Relaxed surfaces of AlBeF5 (P4/n)

Miller indices refer to the conventional cell with roughly a = 6.0 Å, c = 3.7 Å. A slab's termination, or an adsorbate's site, needn't be the most stable one. Unless it was free, the lattice is the bulk crystal's, which may come from another functional.

A (001) slab (6 Al, 6 Be and 30 F atoms), relaxed in r2SCAN:
42
Lattice="6.139 0 0 0 6.139 0 0 0 23.2587" pbc="T T F"
F 4.604 4.604 6.938
F 3.276 1.419 6.994
F 5.933 1.651 6.994
F 1.651 3.276 6.994
F 1.419 5.933 6.994
Al 1.535 1.535 7.328
Be 4.604 1.535 7.85
Be 1.535 4.604 7.85
Al 4.604 4.604 8.634
F 4.751 0.284 8.735
F 4.458 2.785 8.735
F 0.284 4.458 8.735
F 2.785 4.751 8.735
F 1.535 1.535 9.051
F 4.604 4.604 10.523
F 3.304 1.288 10.828
F 5.905 1.781 10.828
F 1.781 3.304 10.828
F 1.288 5.905 10.828
Al 1.535 1.535 10.93
Be 4.604 1.535 11.629
Be 1.535 4.604 11.629
Al 4.604 4.604 12.329
F 4.851 0.234 12.431
F 4.358 2.835 12.431
F 0.234 4.358 12.431
F 2.835 4.851 12.431
F 1.535 1.535 12.735
F 4.604 4.604 14.208
F 3.354 1.388 14.523
F 5.855 1.681 14.523
F 1.681 3.354 14.523
F 1.388 5.855 14.523
Al 1.535 1.535 14.624
Be 4.604 1.535 15.409
Be 1.535 4.604 15.409
Al 4.604 4.604 15.93
F 4.72 0.206 16.265
F 1.535 1.535 16.32
F 4.488 2.863 16.265
F 0.206 4.488 16.265
F 2.863 4.72 16.265

A (101) slab (8 Al, 8 Be and 40 F atoms), relaxed in r2SCAN:
56
Lattice="6.139 0 0 0 7.1472 0 0 0 26.3324" pbc="T T F"
F 1.587 6.482 6.48
F 4.657 5.053 7.124
F 1.568 2.023 7.663
Al 1.485 0.249 7.825
F 5.821 0.471 7.935
F 3.261 0.314 8.276
Al 4.571 4.21 8.522
F 2.751 4.099 8.6
Be 4.597 0.906 8.737
F 4.495 2.461 8.687
Be 1.535 3.16 8.725
F 0.234 3.987 8.725
F 1.294 6.496 9.357
F 4.551 5.213 10.002
F 1.565 2.3 10.083
F 4.83 0.584 10.263
Be 1.525 6.042 10.804
F 1.797 4.546 10.995
F 2.823 6.706 11.321
Al 4.581 6.417 11.441
F 5.888 3.168 11.626
F 0.215 6.271 11.596
F 3.346 2.768 11.824
Al 1.546 2.965 11.762
Be 4.601 3.422 12.447
F 1.319 1.361 12.506
F 4.354 4.964 12.496
F 4.603 0.354 12.913
F 1.536 3.744 13.42
F 4.82 2.737 13.827
F 1.785 6.281 13.836
Be 1.538 0.676 13.886
F 2.793 1.33 14.508
Al 4.593 1.133 14.57
F 0.251 0.93 14.706
F 5.925 4.974 14.736
Al 1.558 4.828 14.892
F 3.317 4.539 15.012
F 4.342 6.699 15.337
Be 4.614 5.203 15.528
F 1.309 3.513 16.07
F 4.574 1.798 16.249
F 1.588 6.032 16.33
F 4.845 4.749 16.975
F 5.905 0.11 17.607
Be 4.604 0.938 17.607
F 1.644 1.636 17.646
Be 1.542 3.192 17.595
F 3.388 7.146 17.733
Al 1.568 7.035 17.811
F 2.878 3.784 18.056
F 0.318 3.627 18.397
Al 4.654 3.849 18.508
F 4.571 2.075 18.669
F 1.482 6.192 19.209
F 4.552 4.763 19.853

A (201) slab (10 Al, 10 Be and 50 F atoms), relaxed in r2SCAN:
70
Lattice="6.139 0 0 0 9.5534 0 0 0 24.9924" pbc="T T F"
F 1.597 1.614 5.982
F 5.939 3.019 7.018
F 4.726 7.715 6.983
F 3.321 2.905 7.237
Al 1.54 2.625 7.29
F 4.777 0.825 7.41
Be 4.701 2.355 7.659
F 2.774 8.945 8.084
Be 1.576 8.106 8.201
F 1.532 4.114 8.315
F 1.733 6.633 8.264
Al 4.601 8.782 8.264
F 0.281 8.706 8.542
F 1.362 1.548 8.679
F 4.83 2.709 9.203
F 5.884 5.518 9.389
Al 1.521 5.389 9.579
F 4.339 7.466 9.551
F 3.302 5.221 9.713
F 4.516 0.298 9.761
Be 4.583 6.037 10.048
Be 1.545 1.25 10.207
F 2.823 2.02 10.572
F 1.773 9.313 10.627
Al 4.599 1.819 10.73
F 1.531 6.788 10.803
F 0.242 1.678 10.904
F 1.297 4.226 10.917
F 4.805 5.851 11.601
F 4.624 3.299 11.791
F 5.894 8.325 11.837
Al 1.536 8.169 12.022
F 4.378 0.758 12.162
F 3.321 8.046 12.178
Be 1.531 4.048 12.445
Be 4.608 8.832 12.547
F 1.761 2.569 12.83
F 2.818 4.835 12.815
Al 4.603 4.711 12.971
F 1.515 0.028 13.201
F 0.245 4.556 13.155
F 1.334 7.03 13.392
F 5.897 1.649 14.088
F 4.842 8.654 14.076
F 4.608 6.092 14.19
Al 1.54 1.509 14.262
F 3.316 1.307 14.421
F 4.366 3.568 14.365
Be 4.594 2.077 14.786
Be 1.556 6.844 14.944
F 1.623 3.029 15.232
F 2.837 7.659 15.28
F 1.8 5.414 15.442
Al 4.618 7.491 15.414
F 0.255 7.363 15.604
F 1.309 0.618 15.789
F 4.777 1.779 16.314
F 5.858 4.175 16.45
Al 1.538 4.099 16.728
F 4.406 6.247 16.728
F 4.607 8.766 16.678
Be 4.563 4.775 16.792
F 3.365 3.936 16.909
Be 1.438 0.973 17.334
F 1.362 2.502 17.582
Al 4.599 0.702 17.702
F 2.818 0.423 17.756
F 0.2 0.308 17.974
F 1.413 5.165 18.01
F 4.542 1.713 19.01
